Relaxed structures from a DFT study of the etch step (*O)3Zr(OH) + HF(g) + H2O(g) → (*O)3ZrF + H2O(g) + H2O(g) (HF replacing OH, with H2O as the proton's relay; Zr in place of the reacting Si atom) on α-cristobalite SiO2(101) with 4.9 single silanols per nm²

They can include metastable forms, forms that only their symmetry keeps from distorting, and reference structures, such as a clean host or a free molecule. Many lattices were held, and may come from another functional. Learned potentials proposed many of the starting structures, and made any amorphous part.

A slab (1 F, 19 H, 65 O, 31 Si and 1 Zr atoms), relaxed in r2SCAN+rVV10 with the first 40 atoms held:
117
Lattice="12.8567 0 0 -2.0524 12.6918 0 0 0 25" pbc="T T F"
H 7.08 2.814 6
H 3.353 5.987 6
H -0.375 9.16 6
H 8.755 12.333 6
H 1.73 0.184 6.474
H 10.859 3.357 6.474
H 7.132 6.53 6.474
H 3.405 9.703 6.474
O 5.86 1.102 7.332
O 2.133 4.275 7.332
O 11.262 7.448 7.332
O 7.535 10.621 7.332
Si 6.589 2.542 7.355
Si 2.862 5.715 7.355
Si -0.866 8.888 7.355
Si 8.264 12.061 7.355
Si 2.254 0.295 7.843
O 9.267 0.518 7.774
Si 11.383 3.467 7.843
O 5.539 3.691 7.774
Si 7.656 6.64 7.843
O 1.812 6.864 7.774
Si 3.929 9.813 7.843
O 10.941 10.037 7.774
O 0 2.816 7.898
O 9.129 5.989 7.898
O 5.402 9.162 7.898
O 1.675 12.335 7.898
Si 5.232 0.017 8.345
O 2.383 1.84 8.29
Si 1.505 3.19 8.345
O 11.512 5.013 8.29
Si 10.634 6.363 8.345
O 7.785 8.186 8.29
Si 6.907 9.536 8.345
O 4.058 11.358 8.29
O 7.806 2.577 8.414
O 4.078 5.75 8.414
O 0.351 8.923 8.414
O 9.481 12.096 8.414
Si 5.38 4.891 8.848
Si 1.651 8.065 8.847
Si 9.108 1.718 8.854
O 10.408 2.679 8.862
O 6.679 5.849 8.865
O 2.953 9.021 8.869
Si 10.777 11.238 8.852
O -0.773 12.19 8.866
O 5.232 0.616 9.848
O 1.55 3.872 9.805
O 10.681 7.015 9.818
O 6.87 10.174 9.835
O 5.201 4.287 10.336
O 1.456 7.466 10.336
O 10.554 10.666 10.346
O 8.945 1.144 10.352
Si 4.434 0.426 11.237
O 0.197 2.151 11.21
Si 0.893 3.61 11.248
O 9.147 5.399 11.198
Si 9.988 6.781 11.248
O 5.554 8.392 11.225
O 1.61 11.688 11.229
Si 6.214 9.888 11.288
O 3.392 1.659 11.426
O -0.175 4.777 11.575
O 9.001 8.011 11.572
O 5.148 10.968 11.794
Si 9.507 1.41 11.853
Si 5.698 4.426 11.869
Si 1.931 7.67 11.867
Si 11.053 10.849 11.875
O 10.976 0.77 12.044
O 9.658 3 12.134
O 7.187 3.844 12.093
O 3.407 7.057 12.112
O -0.365 10.146 12.076
O 2.052 9.24 12.234
Si 12.515 1.115 12.34
Si 8.722 4.299 12.316
O 5.775 5.983 12.299
Si 4.968 7.371 12.332
Si 1.162 10.588 12.337
O -1.589 12.407 12.254
O 2.046 3.694 12.387
O 11.135 6.757 12.392
O 7.405 9.934 12.399
O 5.428 0.52 12.507
Si 3.308 2.714 12.661
Si -0.397 5.893 12.732
Si 8.737 9.098 12.742
O 4.656 3.6 12.79
O 0.878 6.89 12.82
O 8.514 0.716 12.899
O 9.989 10.118 12.852
Zr 4.908 12.3 13.281
O -0.128 1.803 13.805
O 8.925 4.957 13.796
O 5.176 8.047 13.823
O 1.373 11.224 13.827
O 2.934 1.936 14.047
H 0.784 1.763 14.135
H 9.828 4.908 14.142
O -0.73 5.16 14.148
H 6.097 8.067 14.132
O 8.387 8.338 14.144
H 4.506 9.543 14.145
H 3.388 1.099 14.211
H -0.368 4.275 14.281
H 8.801 7.482 14.304
H 2.138 10.849 14.286
O 4.24 10.461 14.414
F 6.843 0.179 15.19
H 4.307 10.518 15.415
H 4.663 11.882 16.662
O 4.534 10.959 16.956
H 3.795 10.968 17.572

A slab (1 F, 19 H, 65 O, 31 Si and 1 Zr atoms), relaxed in r2SCAN+rVV10 with the first 40 atoms held:
117
Lattice="12.8567 0 0 -2.0524 12.6918 0 0 0 25" pbc="T T F"
H 7.08 2.814 6
H 3.353 5.987 6
H -0.375 9.16 6
H 8.755 12.333 6
H 1.73 0.184 6.474
H 10.859 3.357 6.474
H 7.132 6.53 6.474
H 3.405 9.703 6.474
O 5.86 1.102 7.332
O 2.133 4.275 7.332
O 11.262 7.448 7.332
O 7.535 10.621 7.332
Si 6.589 2.542 7.355
Si 2.862 5.715 7.355
Si -0.866 8.888 7.355
Si 8.264 12.061 7.355
Si 2.254 0.295 7.843
O 9.267 0.518 7.774
Si 11.383 3.467 7.843
O 5.539 3.691 7.774
Si 7.656 6.64 7.843
O 1.812 6.864 7.774
Si 3.929 9.813 7.843
O 10.941 10.037 7.774
O 0 2.816 7.898
O 9.129 5.989 7.898
O 5.402 9.162 7.898
O 1.675 12.335 7.898
Si 5.232 0.017 8.345
O 2.383 1.84 8.29
Si 1.505 3.19 8.345
O 11.512 5.013 8.29
Si 10.634 6.363 8.345
O 7.785 8.186 8.29
Si 6.907 9.536 8.345
O 4.058 11.358 8.29
O 7.806 2.577 8.414
O 4.078 5.75 8.414
O 0.351 8.923 8.414
O 9.481 12.096 8.414
Si 1.648 8.062 8.846
Si 9.108 1.72 8.852
O 10.408 2.677 8.864
Si 5.379 4.893 8.855
O 6.68 5.849 8.864
O 2.953 9.018 8.869
Si 10.781 11.238 8.854
O -0.774 12.194 8.864
O 5.236 0.629 9.842
O 1.544 3.875 9.805
O 10.668 7.02 9.816
O 6.884 10.15 9.844
O 1.424 7.445 10.319
O 8.943 1.151 10.358
O 5.205 4.317 10.356
O 10.585 10.669 10.353
Si 4.421 0.46 11.225
O 0.151 2.193 11.214
Si 0.874 3.64 11.246
O 9.095 5.462 11.218
Si 9.969 6.824 11.25
O 1.609 11.722 11.232
O 5.587 8.343 11.261
Si 6.237 9.829 11.288
O 3.377 1.689 11.402
O -0.182 4.818 11.565
O 9.01 8.079 11.566
O 5.119 10.909 11.726
Si 1.911 7.674 11.844
Si 9.503 1.465 11.852
Si 5.676 4.447 11.902
Si 11.078 10.884 11.884
O 10.953 0.806 12.088
O 9.647 3.055 12.101
O 7.17 3.87 12.128
O 3.38 7.036 12.056
O -0.344 10.195 12.133
O 2.055 9.247 12.162
O -1.593 12.453 12.229
Si 8.701 4.345 12.329
Si 12.502 1.149 12.351
O 2.023 3.704 12.392
O 5.733 5.986 12.387
O 11.113 6.784 12.395
Si 4.918 7.374 12.38
O 7.397 9.964 12.419
Si 1.206 10.613 12.356
O 5.444 0.576 12.476
Si 3.283 2.72 12.657
Si -0.413 5.926 12.729
O 4.636 3.594 12.802
O 0.86 6.922 12.819
Si 8.753 9.146 12.759
O 8.481 0.796 12.906
O 9.987 10.185 12.856
Zr 4.938 12.276 13.101
O -0.127 1.824 13.817
O 8.936 4.965 13.817
O 4.978 8.103 13.842
O 1.578 11.24 13.799
O 2.906 1.907 14.023
H 0.79 1.783 14.136
H 9.851 4.933 14.135
O -0.758 5.184 14.138
H 3.325 1.047 14.161
O 8.443 8.389 14.163
H -0.356 4.321 14.296
H 8.848 7.529 14.32
H 5.848 8.204 14.25
H 1.945 10.559 14.443
H 3.347 8.896 14.77
F 4.863 11.706 14.961
O 2.645 9.35 15.262
H 3.082 9.635 16.091
H 4.609 10.966 16.627
O 4.262 10.315 17.256
H 4.041 10.807 18.051

A slab (1 F, 19 H, 65 O, 31 Si and 1 Zr atoms), relaxed in r2SCAN+rVV10 with the first 40 atoms held:
117
Lattice="12.8567 0 0 -2.0524 12.6918 0 0 0 25" pbc="T T F"
H 7.08 2.814 6
H 3.353 5.987 6
H -0.375 9.16 6
H 8.755 12.333 6
H 1.73 0.184 6.474
H 10.859 3.357 6.474
H 7.132 6.53 6.474
H 3.405 9.703 6.474
O 5.86 1.102 7.332
O 2.133 4.275 7.332
O 11.262 7.448 7.332
O 7.535 10.621 7.332
Si 6.589 2.542 7.355
Si 2.862 5.715 7.355
Si -0.866 8.888 7.355
Si 8.264 12.061 7.355
Si 2.254 0.295 7.843
O 9.267 0.518 7.774
Si 11.383 3.467 7.843
O 5.539 3.691 7.774
Si 7.656 6.64 7.843
O 1.812 6.864 7.774
Si 3.929 9.813 7.843
O 10.941 10.037 7.774
O 0 2.816 7.898
O 9.129 5.989 7.898
O 5.402 9.162 7.898
O 1.675 12.335 7.898
Si 5.232 0.017 8.345
O 2.383 1.84 8.29
Si 1.505 3.19 8.345
O 11.512 5.013 8.29
Si 10.634 6.363 8.345
O 7.785 8.186 8.29
Si 6.907 9.536 8.345
O 4.058 11.358 8.29
O 7.806 2.577 8.414
O 4.078 5.75 8.414
O 0.351 8.923 8.414
O 9.481 12.096 8.414
Si 9.105 1.72 8.84
Si 10.775 11.238 8.848
O 10.408 2.674 8.866
Si 5.378 4.891 8.856
O 6.682 5.845 8.865
Si 1.651 8.066 8.853
O 2.957 9.016 8.867
O -0.775 12.188 8.866
O 5.277 0.631 9.834
O 1.568 3.88 9.802
O 10.69 7.012 9.819
O 6.876 10.16 9.838
O 8.938 1.133 10.344
O 1.448 7.489 10.35
O 10.508 10.678 10.338
O 5.208 4.305 10.359
Si 4.52 0.388 11.24
O 0.229 2.163 11.208
O 9.124 5.462 11.232
O 1.697 11.649 11.171
Si 0.946 3.614 11.258
Si 10.011 6.814 11.261
O 5.636 8.367 11.302
Si 6.269 9.873 11.313
O 3.436 1.6 11.42
O -0.119 4.773 11.611
O 9.066 8.067 11.594
Si 9.573 1.463 11.782
Si 11.078 10.854 11.84
O 5.201 10.957 11.812
Si 5.699 4.426 11.898
Si 1.942 7.698 11.879
O -0.345 10.135 11.937
O 11.012 0.799 12.042
O 9.69 3.046 12.039
O 7.2 3.856 12.117
O 3.419 7.081 12.082
O -1.546 12.413 12.212
Si 12.568 1.117 12.329
Si 8.733 4.324 12.314
O 2.042 9.257 12.281
Si 1.154 10.613 12.301
O 2.113 3.655 12.384
O 5.735 5.963 12.384
O 11.162 6.747 12.396
Si 4.966 7.386 12.405
O 7.479 9.98 12.392
O 5.515 0.478 12.492
Si 3.35 2.638 12.658
Si -0.362 5.901 12.748
O 4.709 3.519 12.819
O 0.907 6.897 12.839
Si 8.795 9.146 12.771
O 8.586 0.78 12.907
O 10.054 10.158 12.879
Zr 4.795 12.005 13.445
H 9.059 0.45 13.699
O -0.097 1.778 13.807
O 8.971 4.865 13.831
O 1.189 11.336 13.757
O 5.07 8.07 13.886
H 3.191 0.881 14.042
O 3 1.834 14.037
H 9.896 4.896 14.119
H 0.806 1.734 14.158
O -0.724 5.181 14.167
H 5.962 8.189 14.241
O 8.448 8.406 14.177
H 2.02 11.094 14.238
H -0.302 4.333 14.35
H 5.888 1.846 14.438
H 8.953 7.625 14.423
O 3.668 10.705 14.419
H 3.856 9.756 14.471
F 6.277 11.926 14.788
O 6.309 1.093 14.877
H 6.883 1.42 15.577

A slab (1 F, 19 H, 65 O, 31 Si and 1 Zr atoms), relaxed in r2SCAN+rVV10 with the first 40 atoms held:
117
Lattice="12.8567 0 0 -2.0524 12.6918 0 0 0 25" pbc="T T F"
H 7.08 2.814 6
H 3.353 5.987 6
H -0.375 9.16 6
H 8.755 12.333 6
H 1.73 0.184 6.474
H 10.859 3.357 6.474
H 7.132 6.53 6.474
H 3.405 9.703 6.474
O 5.86 1.102 7.332
O 2.133 4.275 7.332
O 11.262 7.448 7.332
O 7.535 10.621 7.332
Si 6.589 2.542 7.355
Si 2.862 5.715 7.355
Si -0.866 8.888 7.355
Si 8.264 12.061 7.355
Si 2.254 0.295 7.843
O 9.267 0.518 7.774
Si 11.383 3.467 7.843
O 5.539 3.691 7.774
Si 7.656 6.64 7.843
O 1.812 6.864 7.774
Si 3.929 9.813 7.843
O 10.941 10.037 7.774
O 0 2.816 7.898
O 9.129 5.989 7.898
O 5.402 9.162 7.898
O 1.675 12.335 7.898
Si 5.232 0.017 8.345
O 2.383 1.84 8.29
Si 1.505 3.19 8.345
O 11.512 5.013 8.29
Si 10.634 6.363 8.345
O 7.785 8.186 8.29
Si 6.907 9.536 8.345
O 4.058 11.358 8.29
O 7.806 2.577 8.414
O 4.078 5.75 8.414
O 0.351 8.923 8.414
O 9.481 12.096 8.414
Si 5.381 4.893 8.848
Si 1.653 8.062 8.841
Si 9.105 1.715 8.863
O 10.41 2.674 8.864
O 6.681 5.85 8.866
O 2.949 9.024 8.866
Si 10.781 11.238 8.852
O -0.779 12.202 8.865
O 5.172 0.637 9.842
O 1.514 3.9 9.792
O 10.674 7.033 9.811
O 6.917 10.184 9.821
O 5.214 4.298 10.344
O 1.476 7.408 10.308
O 8.926 1.159 10.369
O 10.619 10.655 10.354
O 9.175 5.432 11.224
Si 9.975 6.836 11.244
O 5.498 8.509 11.236
Si 4.404 0.515 11.258
O 0.223 2.26 11.333
Si 0.884 3.732 11.254
Si 6.204 9.985 11.261
O 1.514 11.815 11.32
O 3.393 1.787 11.46
O -0.186 4.893 11.579
O 8.978 8.063 11.551
O 5.19 11.148 11.641
Si 1.965 7.709 11.819
Si 9.494 1.411 11.875
Si 5.735 4.513 11.864
Si 11.074 10.868 11.893
O 10.989 0.788 11.999
O 2.078 9.302 12.026
O 9.659 3.008 12.139
O 7.206 3.906 12.114
O 3.422 7.093 12.13
O 5.818 6.081 12.227
O -0.352 10.195 12.223
O -1.585 12.442 12.232
Si 12.51 1.137 12.334
O 2.075 3.883 12.343
Si 8.75 4.325 12.336
Si 4.98 7.456 12.345
O 11.122 6.861 12.392
O 7.381 9.998 12.394
Si 1.201 10.613 12.364
O 5.425 0.6 12.489
Si 3.324 2.895 12.641
Si -0.394 6.028 12.725
Si 8.708 9.151 12.722
O 4.688 3.722 12.823
O 0.891 7.006 12.809
O 9.967 10.169 12.844
O 8.585 0.708 12.978
Zr 4.884 12.317 13.261
O -0.074 1.774 13.835
O 8.972 4.971 13.817
O 5.188 8.08 13.843
O 1.617 11.025 13.893
O 2.938 2.198 14.091
H 6.108 8.139 14.145
O 8.376 8.389 14.127
H 2.583 10.742 14.088
H 1.978 2.062 14.18
H 9.878 4.927 14.156
O -0.725 5.333 14.164
H 4.444 9.774 14.191
H 8.798 7.537 14.287
O 4.153 10.699 14.273
H -0.09 4.699 14.508
H 12.36 1.316 14.568
H 1.803 12.26 14.866
H 3.722 1.156 14.954
F 6.507 0.578 15.068
O 4.13 0.365 15.432
H 5.182 0.461 15.353

A slab (1 F, 19 H, 65 O, 31 Si and 1 Zr atoms), relaxed in r2SCAN+rVV10 with the first 40 atoms held:
117
Lattice="12.8567 0 0 -2.0524 12.6918 0 0 0 25" pbc="T T F"
H 7.08 2.814 6
H 3.353 5.987 6
H -0.375 9.16 6
H 8.755 12.333 6
H 1.73 0.184 6.474
H 10.859 3.357 6.474
H 7.132 6.53 6.474
H 3.405 9.703 6.474
O 5.86 1.102 7.332
O 2.133 4.275 7.332
O 11.262 7.448 7.332
O 7.535 10.621 7.332
Si 6.589 2.542 7.355
Si 2.862 5.715 7.355
Si -0.866 8.888 7.355
Si 8.264 12.061 7.355
Si 2.254 0.295 7.843
O 9.267 0.518 7.774
Si 11.383 3.467 7.843
O 5.539 3.691 7.774
Si 7.656 6.64 7.843
O 1.812 6.864 7.774
Si 3.929 9.813 7.843
O 10.941 10.037 7.774
O 0 2.816 7.898
O 9.129 5.989 7.898
O 5.402 9.162 7.898
O 1.675 12.335 7.898
Si 5.232 0.017 8.345
O 2.383 1.84 8.29
Si 1.505 3.19 8.345
O 11.512 5.013 8.29
Si 10.634 6.363 8.345
O 7.785 8.186 8.29
Si 6.907 9.536 8.345
O 4.058 11.358 8.29
O 7.806 2.577 8.414
O 4.078 5.75 8.414
O 0.351 8.923 8.414
O 9.481 12.096 8.414
Si 10.774 11.24 8.846
Si 9.104 1.717 8.857
O 10.41 2.672 8.863
Si 5.379 4.89 8.856
O 6.681 5.846 8.866
Si 1.651 8.066 8.853
O 2.954 9.021 8.869
O -0.771 12.185 8.869
O 5.253 0.61 9.844
O 1.581 3.878 9.806
O 10.68 7.013 9.819
O 6.892 10.149 9.839
O 10.509 10.679 10.337
O 8.909 1.156 10.356
O 5.194 4.302 10.355
O 1.452 7.51 10.36
Si 4.472 0.395 11.232
O 0.312 2.105 11.189
O 9.181 5.354 11.189
O 5.578 8.354 11.248
O 1.642 11.655 11.223
Si 0.954 3.586 11.255
Si 9.998 6.749 11.251
Si 6.227 9.851 11.284
O 3.4 1.61 11.404
O -0.136 4.723 11.606
O 9.004 7.967 11.598
O 5.149 10.951 11.72
Si 9.541 1.371 11.841
O 11.039 0.769 11.875
Si 5.696 4.426 11.893
Si 1.924 7.683 11.9
Si 11.028 10.822 11.856
O -0.393 10.086 11.985
O 7.191 3.852 12.089
O 3.4 7.083 12.123
O 9.654 2.959 12.173
Si 12.545 1.09 12.286
Si 8.732 4.274 12.32
O 2.002 9.246 12.341
Si 1.107 10.585 12.303
O -1.567 12.368 12.283
O 2.098 3.645 12.41
O 5.73 5.967 12.37
O 11.156 6.718 12.382
Si 4.96 7.386 12.394
O 7.412 9.912 12.401
O 5.45 0.485 12.497
Si 3.354 2.647 12.651
Si -0.381 5.856 12.742
O 4.686 3.539 12.81
O 0.881 6.866 12.834
Si 8.734 9.065 12.757
O 8.686 0.584 12.926
O 9.988 10.092 12.855
Zr 4.976 12.248 13.215
H 2.926 0.8 13.771
O -0.202 1.799 13.758
O 8.929 4.966 13.787
O 1.147 11.381 13.751
O 5.126 8.093 13.858
O 3.047 1.738 14.005
H 0.671 1.775 14.169
H -0.434 4.208 14.248
H 9.821 4.898 14.157
O -0.716 5.128 14.161
H 6.033 8.158 14.191
O 8.42 8.316 14.169
H 8.73 7.407 14.266
H 4.412 10.021 14.542
H 0.747 10.898 14.483
O 4.4 10.983 14.648
F 6.914 0.977 14.942
H 4.191 0.854 15.286
H 5.994 0.773 15.442
H 2.831 12.136 15.449
O 4.831 0.347 15.824

A slab (1 F, 19 H, 65 O, 31 Si and 1 Zr atoms), relaxed in r2SCAN+rVV10 with the first 40 atoms held:
117
Lattice="12.8567 0 0 -2.0524 12.6918 0 0 0 25" pbc="T T F"
H 7.08 2.814 6
H 3.353 5.987 6
H -0.375 9.16 6
H 8.755 12.333 6
H 1.73 0.184 6.474
H 10.859 3.357 6.474
H 7.132 6.53 6.474
H 3.405 9.703 6.474
O 5.86 1.102 7.332
O 2.133 4.275 7.332
O 11.262 7.448 7.332
O 7.535 10.621 7.332
Si 6.589 2.542 7.355
Si 2.862 5.715 7.355
Si -0.866 8.888 7.355
Si 8.264 12.061 7.355
Si 2.254 0.295 7.843
O 9.267 0.518 7.774
Si 11.383 3.467 7.843
O 5.539 3.691 7.774
Si 7.656 6.64 7.843
O 1.812 6.864 7.774
Si 3.929 9.813 7.843
O 10.941 10.037 7.774
O 0 2.816 7.898
O 9.129 5.989 7.898
O 5.402 9.162 7.898
O 1.675 12.335 7.898
Si 5.232 0.017 8.345
O 2.383 1.84 8.29
Si 1.505 3.19 8.345
O 11.512 5.013 8.29
Si 10.634 6.363 8.345
O 7.785 8.186 8.29
Si 6.907 9.536 8.345
O 4.058 11.358 8.29
O 7.806 2.577 8.414
O 4.078 5.75 8.414
O 0.351 8.923 8.414
O 9.481 12.096 8.414
Si 5.38 4.892 8.848
Si 1.651 8.065 8.847
Si 9.109 1.719 8.854
O 10.409 2.679 8.863
O 6.68 5.85 8.866
O 2.953 9.021 8.869
Si 10.778 11.238 8.852
O -0.773 12.19 8.866
O 5.225 0.616 9.848
O 1.549 3.872 9.806
O 10.686 7.017 9.817
O 6.87 10.172 9.835
O 5.2 4.287 10.336
O 1.457 7.464 10.336
O 10.556 10.668 10.349
O 8.947 1.15 10.355
Si 4.424 0.429 11.236
O 0.202 2.152 11.218
Si 0.894 3.613 11.25
O 9.148 5.401 11.193
Si 9.99 6.782 11.246
O 5.545 8.395 11.225
O 1.596 11.692 11.229
Si 6.209 9.89 11.287
O 3.386 1.665 11.428
O -0.177 4.777 11.578
O 9.001 8.012 11.565
O 5.144 10.974 11.785
Si 9.506 1.417 11.858
Si 5.697 4.429 11.869
Si 1.929 7.672 11.868
Si 11.048 10.849 11.88
O 10.976 0.779 12.054
O 9.657 3.007 12.143
O 7.187 3.85 12.094
O 3.403 7.06 12.123
O -0.371 10.147 12.092
O 2.047 9.243 12.231
Si 12.515 1.119 12.349
Si 8.72 4.307 12.316
O 5.772 5.986 12.298
Si 4.965 7.374 12.334
Si 1.158 10.591 12.339
O -1.596 12.406 12.263
O 2.047 3.702 12.389
O 11.132 6.756 12.394
O 7.399 9.93 12.399
O 5.421 0.521 12.502
Si 3.308 2.721 12.664
Si -0.398 5.893 12.734
Si 8.731 9.093 12.738
O 4.659 3.601 12.792
O 0.874 6.894 12.821
O 8.512 0.723 12.902
O 9.979 10.118 12.854
Zr 4.903 12.307 13.275
O -0.124 1.808 13.812
O 8.924 4.977 13.792
O 5.185 8.048 13.825
O 1.381 11.227 13.827
H 0.792 1.776 14.134
O 2.933 1.946 14.052
H 9.824 4.918 14.144
H 6.111 8.065 14.125
O 8.384 8.32 14.135
H 3.391 1.113 14.219
O -0.726 5.158 14.151
H 4.544 9.547 14.157
H -0.38 4.264 14.268
H 8.773 7.446 14.267
H 2.135 10.841 14.293
O 4.277 10.467 14.42
F 6.796 0.213 15.175
H 4.321 10.533 15.421
H 4.595 11.937 16.638
O 4.484 11.019 16.955
H 3.723 11.023 17.543
